Relaxed crystal structures

B7C2N7 (Cm), relaxed in r2SCAN:
{"group": "Cm", "cell": {"a": 17.311, "b": 24.958, "c": 6.723, "beta": 149.21}, "sites": [["B", "2a", 0, 0, 0], ["B", "4b", 0.001, 0.0996, -0.0002], ["B", "4b", 0.0018, 0.1991, -0.0028], ["B", "4b", 0.0019, 0.299, -0.0032], ["B", "4b", 0.0003, 0.3993, -0.0023], ["B", "2a", 0.499, 0, -0.0021], ["N", "2a", 0.0819, 0, -0.0029], ["N", "4b", 0.0831, 0.0995, -0.0042], ["N", "4b", 0.0851, 0.1988, -0.0043], ["N", "4b", 0.0851, 0.2991, -0.0025], ["N", "4b", 0.0854, 0.3998, 0.0036], ["N", "2a", 0.5848, 0, 0.0055], ["B", "4b", 0.1235, 0.0493, -0.0058], ["B", "4b", 0.1262, 0.1483, -0.0053], ["B", "4b", 0.1266, 0.249, -0.0033], ["B", "4b", 0.1269, 0.3497, 0.0013], ["B", "4b", 0.1272, 0.45, 0.005], ["C", "4b", 0.2099, 0.0493, -0.0103], ["N", "4b", 0.2101, 0.1473, -0.0077], ["N", "4b", 0.2096, 0.2486, -0.0039], ["N", "4b", 0.2103, 0.3495, 0.0019], ["N", "4b", 0.2112, 0.4499, 0.0071], ["C", "2a", 0.2513, 0, -0.0113], ["C", "4b", 0.2502, 0.0979, -0.0098], ["B", "4b", 0.2515, 0.1986, -0.0057], ["B", "4b", 0.2514, 0.2994, -0.001], ["B", "4b", 0.2521, 0.3998, 0.0039], ["B", "2a", 0.7528, 0, 0.0067], ["C", "2a", 0.3337, 0, -0.0111], ["C", "4b", 0.3322, 0.0983, -0.0098], ["N", "4b", 0.3344, 0.2004, -0.0059], ["N", "4b", 0.3344, 0.3001, -0.0022], ["N", "4b", 0.3345, 0.4, 0.001], ["N", "2a", 0.8346, 0, 0.0022], ["C", "4b", 0.3736, 0.0499, -0.0092], ["B", "4b", 0.3763, 0.151, -0.0067], ["B", "4b", 0.3764, 0.2506, -0.0036], ["B", "4b", 0.3763, 0.3503, -0.0002], ["B", "4b", 0.3768, 0.45, 0.0035], ["N", "4b", 0.4561, 0.0503, -0.0049], ["N", "4b", 0.4597, 0.1509, -0.0049], ["N", "4b", 0.4598, 0.2508, -0.0038], ["N", "4b", 0.4593, 0.3503, -0.0016], ["N", "4b", 0.4584, 0.45, -0.0012]]}

SiC (Pnma), relaxed in r2SCAN:
{"group": "Pnma", "cell": {"a": 5.103, "b": 15.414, "c": 5.334}, "sites": [["Si", "8d", 0.8246, 0.053, 0.9121], ["C", "8d", 0.1974, 0.0529, 0.9137], ["Si", "8d", 0.8241, 0.1502, 0.4164], ["C", "8d", 0.1972, 0.1504, 0.4153], ["Si", "4c", 0.8236, 0.25, 0.9166], ["C", "4c", 0.1987, 0.25, 0.9166]]}

SiC (P63mc), relaxed in r2SCAN:
{"group": "P6_3mc", "cell": {"a": 12.324, "c": 5.099}, "sites": [["Si", "6c", 0.0814, 0.9186, 0.852], ["C", "6c", 0.0816, 0.9184, 0.4806], ["Si", "6c", 0.8306, 0.1694, 0.0013], ["C", "6c", 0.8307, 0.1693, 0.3759], ["Si", "12d", 0.3334, 0.4169, 0.0012], ["C", "12d", 0.3341, 0.4169, 0.3744], ["Si", "6c", 0.5833, 0.4167, 0.001], ["C", "6c", 0.5833, 0.4167, 0.3759], ["Si", "2b", "1/3", "2/3", 0.0002], ["C", "2b", "1/3", "2/3", 0.3759]]}

Zn2O(CN2) (P-4m2), relaxed in r2SCAN:
{"group": "P-4m2", "cell": {"a": 3.297, "c": 6.867}, "sites": [["O", "1a", 0, 0, 0], ["Zn", "2g", 0, 0.5, 0.1615], ["N", "2f", 0.5, 0.5, 0.322], ["C", "1c", 0.5, 0.5, 0.5]]}
